Relaxed structures: P21/m ZrS3(001) on Pn-3m Cu2O(110)

4 cells of ZrS3(001) on 3 of Cu2O(110), with [010] along [1-11]; the film is strained by +1.0% and +1.0% in the plane and −0.3% along its normal. The learned potential PET-MAD placed the film on the substrate, for up to three pairs of terminations. DFT then relaxed up to 6 Å on each side of the interface, with the rest of the substrate held and the rest of the film rigid, and the same atoms of each slab alone.

The interface (96 Cu, 48 O, 72 S and 24 Zr atoms), relaxed in r2SCAN+rVV10:
240
Lattice="4.2398 5.996 0 -8.4796 5.996 0 0 0 61.44" pbc="T T F"
Cu -2.422 3.002 6.559
Cu 1.818 3.002 6.559
Cu -2.422 8.998 6.559
O -4.191 3.002 7.212
O 0.049 3.002 7.212
O -6.235 6.001 7.241
O -1.995 6.001 7.241
O 2.245 6.001 7.241
O -4.191 8.998 7.212
Cu -0.877 1.411 7.37
Cu -5.115 4.595 7.374
Cu -0.875 4.595 7.374
Cu -5.117 7.407 7.37
Cu -0.877 7.407 7.37
Cu -5.115 10.591 7.374
Cu -7.337 6.001 8.688
Cu -3.097 6.001 8.688
Cu 1.143 6.001 8.688
Cu -3.316 2.997 8.875
Cu 0.923 2.997 8.875
Cu -3.316 8.993 8.875
Cu -1 1.518 10.231
Cu -5.236 4.486 10.226
Cu -0.996 4.486 10.226
O -8.429 6.001 10.188
O -4.189 6.001 10.188
O 0.05 6.001 10.188
Cu -5.24 7.514 10.231
Cu -1 7.514 10.231
Cu -5.236 10.482 10.226
O -2.087 3.004 10.255
O -6.327 9 10.255
O -2.087 9 10.255
Cu -3.18 2.998 11.71
Cu 1.06 2.998 11.71
Cu -7.42 5.996 11.71
Cu -3.18 5.996 11.71
Cu 1.06 5.996 11.71
Cu -3.18 8.994 11.71
Cu -1.06 1.499 13.209
O -4.24 2.998 13.209
O 0 2.998 13.209
Cu -5.3 4.497 13.209
Cu -1.06 4.497 13.209
Cu 3.18 4.497 13.209
O -6.36 5.996 13.209
O -2.12 5.996 13.209
O 2.12 5.996 13.209
Cu -5.3 7.495 13.209
Cu -1.06 7.495 13.209
O -4.24 8.994 13.209
Cu -3.18 2.998 14.708
Cu 1.06 2.998 14.708
Cu -7.42 5.996 14.708
Cu -3.18 5.996 14.708
Cu 1.06 5.996 14.708
Cu -3.18 8.994 14.708
O 0 0 16.207
Cu -1.06 1.499 16.207
O -2.12 2.998 16.207
O 2.12 2.998 16.207
Cu -5.3 4.497 16.207
Cu -1.06 4.497 16.207
Cu 3.18 4.497 16.207
O -4.24 5.996 16.207
O 0 5.996 16.207
Cu -5.3 7.495 16.207
Cu -1.06 7.495 16.207
O -2.12 8.994 16.207
Cu -3.18 2.998 17.706
Cu 1.06 2.998 17.706
Cu -7.42 5.996 17.706
Cu -3.18 5.996 17.706
Cu 1.06 5.996 17.706
Cu -3.18 8.994 17.706
Cu -1.06 1.499 19.205
O -4.24 2.998 19.205
O 0 2.998 19.205
Cu -5.3 4.497 19.205
Cu -1.06 4.497 19.205
Cu 3.18 4.497 19.205
O -6.36 5.996 19.205
O -2.12 5.996 19.205
O 2.12 5.996 19.205
Cu -5.3 7.495 19.205
Cu -1.06 7.495 19.205
O -4.24 8.994 19.205
Cu -3.18 2.998 20.704
Cu 1.06 2.998 20.704
Cu -7.42 5.996 20.704
Cu -3.18 5.996 20.704
Cu 1.06 5.996 20.704
Cu -3.18 8.994 20.704
O 0 0 22.203
Cu -1.06 1.499 22.203
O -2.12 2.998 22.203
O 2.12 2.998 22.203
Cu -5.3 4.497 22.203
Cu -1.06 4.497 22.203
Cu 3.18 4.497 22.203
O -4.24 5.996 22.203
O 0 5.996 22.203
Cu -5.3 7.495 22.203
Cu -1.06 7.495 22.203
O -2.12 8.994 22.203
Cu -3.18 2.998 23.702
Cu 1.06 2.998 23.702
Cu -7.42 5.996 23.702
Cu -3.18 5.996 23.702
Cu 1.06 5.996 23.702
Cu -3.18 8.994 23.702
Cu -1.025 1.516 25.205
O 0.075 2.986 25.249
Cu -5.326 4.483 25.179
Cu -1.025 4.457 25.176
Cu 3.199 4.541 25.183
O -2.106 5.944 25.174
O -6.36 6.007 25.192
O 2.126 6.033 25.189
Cu -5.289 7.509 25.171
Cu -1.065 7.459 25.161
O -4.239 9.026 25.189
O -0.027 8.973 25.166
Cu -3.276 5.911 26.595
Cu 0.91 5.955 26.578
Cu -3.291 2.928 26.728
Cu 1.223 3.092 26.697
Cu -7.411 6.074 26.708
Cu -3.183 8.953 26.704
Cu -5.157 7.588 27.909
Cu -5.442 4.344 27.992
Cu -1.249 4.321 28.037
O -4.423 5.89 28.036
Cu -1.183 1.532 28.101
O -0.191 5.824 28.059
Cu -1.256 7.336 28.079
Cu 3.307 4.694 28.173
O -2.224 8.857 28.231
O -6.16 9.136 28.175
O 0.11 0.228 28.267
O -2.359 2.897 28.281
Cu 1.134 1.716 29.072
Cu 1.395 5.989 29.103
Cu -3.084 5.513 29.306
S -0.558 3.703 31.127
S -4.819 6.713 31.149
S 1.567 6.662 31.141
S -2.244 4.936 31.172
S -6.585 7.85 31.172
S -0.128 7.9 31.183
S -2.663 9.672 31.183
S -4.382 10.828 31.152
Zr -2.45 2.79 32.726
Zr -6.718 5.755 32.729
Zr -0.332 5.797 32.747
Zr -4.586 8.787 32.73
S -0.348 1.28 33.605
S -4.578 4.279 33.605
S 1.776 4.28 33.608
S -2.464 7.279 33.61
S -1.403 4.283 34.585
S -5.648 7.272 34.58
S 0.736 7.287 34.587
S -3.527 10.267 34.595
Zr 0.717 2.779 35.472
Zr -3.523 5.777 35.472
Zr 2.837 5.777 35.472
Zr -1.403 8.775 35.472
S -1.18 1.881 37.035
S -3.738 3.68 37.029
S -5.42 4.879 37.035
S 0.94 4.879 37.035
S -7.978 6.678 37.029
S -1.618 6.678 37.029
S -3.3 7.877 37.035
S -5.858 9.676 37.029
S 1.03 2.562 40.088
S -1.529 4.359 40.068
S -3.209 5.56 40.088
S 3.15 5.56 40.088
S -5.769 7.356 40.068
S 0.591 7.356 40.068
S -1.09 8.558 40.088
S -3.649 10.354 40.068
Zr -3.424 3.455 41.639
Zr -7.664 6.453 41.639
Zr -1.304 6.453 41.639
Zr -5.544 9.451 41.639
S -1.303 1.959 42.527
S -5.543 4.957 42.527
S 0.817 4.957 42.527
S -3.423 7.955 42.527
S -2.364 4.955 43.499
S -6.604 7.953 43.499
S -0.244 7.953 43.499
S -4.484 10.951 43.499
Zr -0.244 3.458 44.388
Zr -4.484 6.456 44.388
Zr 1.876 6.456 44.388
Zr -2.364 9.454 44.388
S -0.459 1.361 45.945
S -4.699 4.359 45.945
S 1.661 4.359 45.945
S -2.579 7.357 45.945
S -2.141 2.561 45.95
S -6.381 5.559 45.95
S -0.021 5.559 45.95
S -4.261 8.556 45.95
S 0.069 3.241 49.003
S -2.49 5.038 48.983
S -4.17 6.239 49.003
S 2.189 6.239 49.003
S -6.73 8.036 48.983
S -0.37 8.036 48.983
S -2.051 9.237 49.003
S -4.61 11.034 48.983
Zr -0.145 1.137 50.555
Zr -4.385 4.135 50.555
Zr 1.974 4.135 50.555
Zr -2.265 7.133 50.555
S -2.265 2.634 51.455
S -6.505 5.632 51.455
S -0.145 5.632 51.455
S -4.385 8.63 51.455
S 0.914 2.636 52.405
S -3.326 5.634 52.405
S 3.034 5.634 52.405
S -1.206 8.632 52.405
Zr -1.207 4.136 53.31
Zr -5.447 7.135 53.31
Zr 0.912 7.135 53.31
Zr -3.327 10.133 53.31
S -1.428 2.042 54.877
S -3.112 3.236 54.869
S -5.668 5.04 54.877
S 0.692 5.04 54.877
S -7.352 6.234 54.869
S -0.992 6.234 54.869
S -3.548 8.038 54.877
S -5.232 9.232 54.869

The strained slab of P21/m ZrS3(001) alone (72 S and 24 Zr atoms), relaxed in r2SCAN+rVV10:
96
Lattice="4.2398 5.996 0 -8.4796 5.996 0 0 0 38.4" pbc="T T F"
S -0.512 3.657 7.35
S -4.752 6.655 7.35
S 1.607 6.655 7.35
S -2.632 9.653 7.35
S -2.202 4.853 7.354
S -6.442 7.851 7.354
S -0.082 7.851 7.354
S -4.322 10.849 7.354
Zr -2.415 2.755 8.911
Zr -6.655 5.753 8.911
Zr -0.295 5.753 8.911
Zr -4.535 8.751 8.911
S -0.296 1.256 9.802
S -4.536 4.254 9.802
S 1.824 4.254 9.802
S -2.416 7.252 9.802
S -1.355 4.253 10.769
S -5.595 7.251 10.769
S 0.765 7.251 10.769
S -3.475 10.249 10.769
Zr 0.764 2.754 11.659
Zr -3.476 5.752 11.659
Zr 2.884 5.752 11.659
Zr -1.356 8.75 11.659
S -1.134 1.856 13.222
S -3.691 3.655 13.216
S -5.373 4.854 13.222
S 0.986 4.854 13.222
S -7.931 6.652 13.216
S -1.572 6.652 13.216
S -3.254 7.852 13.222
S -5.811 9.65 13.216
S 1.077 2.537 16.275
S -1.482 4.333 16.255
S -3.163 5.535 16.275
S 3.197 5.535 16.275
S -5.722 7.331 16.255
S 0.638 7.331 16.255
S -1.043 8.533 16.275
S -3.602 10.329 16.255
Zr -3.377 3.43 17.826
Zr -7.617 6.428 17.826
Zr -1.258 6.428 17.826
Zr -5.497 9.426 17.826
S -1.257 1.933 18.713
S -5.496 4.931 18.713
S 0.863 4.931 18.713
S -3.376 7.929 18.713
S -2.317 4.93 19.686
S -6.557 7.928 19.686
S -0.197 7.928 19.686
S -4.437 10.925 19.686
Zr -0.197 3.433 20.574
Zr -4.437 6.431 20.574
Zr 1.923 6.431 20.574
Zr -2.317 9.429 20.574
S -0.413 1.336 22.132
S -2.095 2.535 22.137
S -4.652 4.334 22.132
S 1.707 4.334 22.132
S -6.334 5.533 22.137
S 0.025 5.533 22.137
S -2.532 7.332 22.132
S -4.214 8.531 22.137
S 0.116 3.216 25.19
S -2.443 5.013 25.17
S -4.124 6.214 25.19
S 2.236 6.214 25.19
S -6.683 8.011 25.17
S -0.323 8.011 25.17
S -2.004 9.212 25.19
S -4.563 11.009 25.17
Zr -0.099 1.111 26.742
Zr -4.338 4.109 26.742
Zr 2.021 4.109 26.742
Zr -2.219 7.107 26.742
S -2.218 2.609 27.642
S -6.458 5.606 27.642
S -0.098 5.607 27.642
S -4.338 8.604 27.642
S 0.961 2.61 28.592
S -3.279 5.608 28.592
S 3.08 5.608 28.592
S -1.159 8.606 28.592
Zr -1.161 4.111 29.497
Zr -5.4 7.109 29.497
Zr 0.959 7.109 29.497
Zr -3.281 10.107 29.497
S -1.382 2.017 31.064
S -3.065 3.211 31.055
S -5.621 5.015 31.064
S 0.738 5.015 31.064
S -7.305 6.209 31.055
S -0.945 6.209 31.055
S -3.501 8.013 31.064
S -5.185 9.207 31.055
